Relaxed surfaces of Y4Ti3O12 (R-3)

Miller indices refer to the conventional cell with roughly a = 5.5 Å, c = 25.3 Å. A slab's termination, or an adsorbate's site, needn't be the most stable one. Unless it was free, the lattice is the bulk crystal's, which may come from another functional.

A (0001) slab (12 O, 3 Ti and 4 Y atoms), relaxed in r2SCAN with the first 9 atoms held:
19
Lattice="5.4244 0 0 -2.7122 4.6977 0 0 0 22.3705" pbc="T T F"
Y 2.712 1.566 8.68
O 0.469 1.582 8.893
O -1.577 3.5 8.893
O 1.107 4.313 8.893
Ti 0 0 9.935
O 1.605 0.385 10.977
O 4.289 1.197 10.977
O 2.243 3.116 10.977
Y 0 3.132 11.191
O 2.15 0.02 6.818
O 4.339 1.851 6.814
O 1.654 2.829 6.819
Y -2.711 4.697 6.915
Ti 0 3.132 7.539
Ti 2.712 1.565 12.331
Y -0.001 0.001 12.955
O 1.058 1.869 13.051
O -1.628 2.847 13.056
O 0.562 4.678 13.051

A (0001) slab with CO added as an adsorbate (1 C, 13 O, 3 Ti and 4 Y atoms), relaxed in r2SCAN with the first 5 atoms held:
21
Lattice="5.4244 0 0 -2.7122 4.6977 0 0 0 22.3705" pbc="T T F"
O 2.15 0.02 6.818
O 4.339 1.851 6.814
O 1.654 2.829 6.819
Y -2.711 4.697 6.915
Ti 0 3.132 7.539
Y 2.713 1.566 8.486
O 0.508 1.492 8.835
O -1.669 3.513 8.835
O 1.165 4.387 8.842
Ti 0.004 0.001 9.981
O 1.562 0.31 11.136
O 4.39 1.193 11.137
O 2.21 3.207 11.14
Y 0.011 3.134 11.553
Ti 2.722 1.566 12.399
Y 0.011 0.007 13.062
O 3.263 0.008 13.21
O 1.102 1.885 13.199
O -1.617 2.815 13.198
C -1.61 4.366 15.542
O -0.94 4.079 16.398

A (0001) slab with CO added as an adsorbate (1 C, 13 O, 3 Ti and 4 Y atoms), relaxed in r2SCAN with the first 5 atoms held:
21
Lattice="5.4244 0 0 -2.7122 4.6977 0 0 0 22.3705" pbc="T T F"
O 2.15 0.02 6.818
O 4.339 1.851 6.814
O 1.654 2.829 6.819
Y -2.711 4.697 6.915
Ti 0 3.132 7.539
Y 2.712 1.566 8.485
O 0.508 1.491 8.836
O -1.67 3.512 8.837
O 1.164 4.387 8.84
Ti 2.711 4.696 9.981
O 1.552 0.307 11.141
O 4.38 1.19 11.136
O 2.201 3.202 11.137
Y 0.002 3.13 11.554
Ti 2.712 1.564 12.398
Y 0.001 0.005 13.062
O 3.253 0.008 13.216
O 1.092 1.884 13.199
O 3.798 2.813 13.196
C -1.558 4.39 15.507
O -0.859 4.122 16.345

A (0001) slab with H2O added as an adsorbate (2 H, 13 O, 3 Ti and 4 Y atoms), relaxed in r2SCAN with the first 5 atoms held:
22
Lattice="5.4244 0 0 -2.7122 4.6977 0 0 0 22.3705" pbc="T T F"
O 2.15 0.02 6.818
O 4.339 1.851 6.814
O 1.654 2.829 6.819
Y -2.711 4.697 6.915
Ti 0 3.132 7.539
Y 2.709 1.56 8.513
O 0.489 1.542 8.805
O -1.676 3.522 8.843
O 1.178 4.361 8.905
Ti 0.011 0.081 9.994
O 1.795 0.515 10.815
O 4.43 1.305 11.068
O 2.36 3.364 11.255
Y 0.064 3.223 11.355
Ti 2.64 1.543 12.208
O 1.051 1.899 12.989
O 3.152 0.035 13.055
O -1.567 2.832 13.28
Y 5.324 0.052 13.448
H -1.062 2.654 14.085
O 5.231 0.327 15.438
H 4.991 0.308 16.361

A (0001) slab with H2O added as an adsorbate (2 H, 13 O, 3 Ti and 4 Y atoms), relaxed in r2SCAN with the first 5 atoms held:
22
Lattice="5.4244 0 0 -2.7122 4.6977 0 0 0 22.3705" pbc="T T F"
O 2.15 0.02 6.818
O 4.339 1.851 6.814
O 1.654 2.829 6.819
Y -2.711 4.697 6.915
Ti 0 3.132 7.539
Y 2.713 1.567 8.485
O 0.508 1.494 8.835
O -1.67 3.513 8.838
O 1.163 4.385 8.84
Ti 5.42 0.003 9.982
O 1.551 0.317 11.135
O 4.371 1.196 11.124
O 2.2 3.211 11.14
Y -0.005 3.136 11.541
Ti 2.703 1.57 12.38
Y 5.411 0.015 13.089
O 3.235 0.017 13.216
O 1.092 1.901 13.191
O -1.617 2.801 13.191
H -1.224 3.691 14.922
O -1.712 4.454 15.288
H 1.661 0.456 15.352

A (0001) slab (12 O, 3 Ti and 4 Y atoms), relaxed in r2SCAN with the first 5 atoms held:
19
Lattice="5.4244 0 0 -2.7122 4.6977 0 0 0 22.3705" pbc="T T F"
O 2.15 0.02 6.818
O 4.339 1.851 6.814
O 1.654 2.829 6.819
Y -2.711 4.697 6.915
Ti 0 3.132 7.539
Y 2.711 1.567 8.486
O 0.507 1.491 8.834
O -1.673 3.513 8.835
O 1.164 4.389 8.841
Ti 0.001 0.001 9.979
O 1.554 0.307 11.138
O 4.387 1.193 11.143
O 2.2 3.207 11.144
Y 0.001 3.133 11.572
Ti 2.714 1.567 12.412
Y 0.001 0.002 13.04
O 3.263 0.008 13.207
O 1.088 1.869 13.206
O 3.784 2.825 13.209
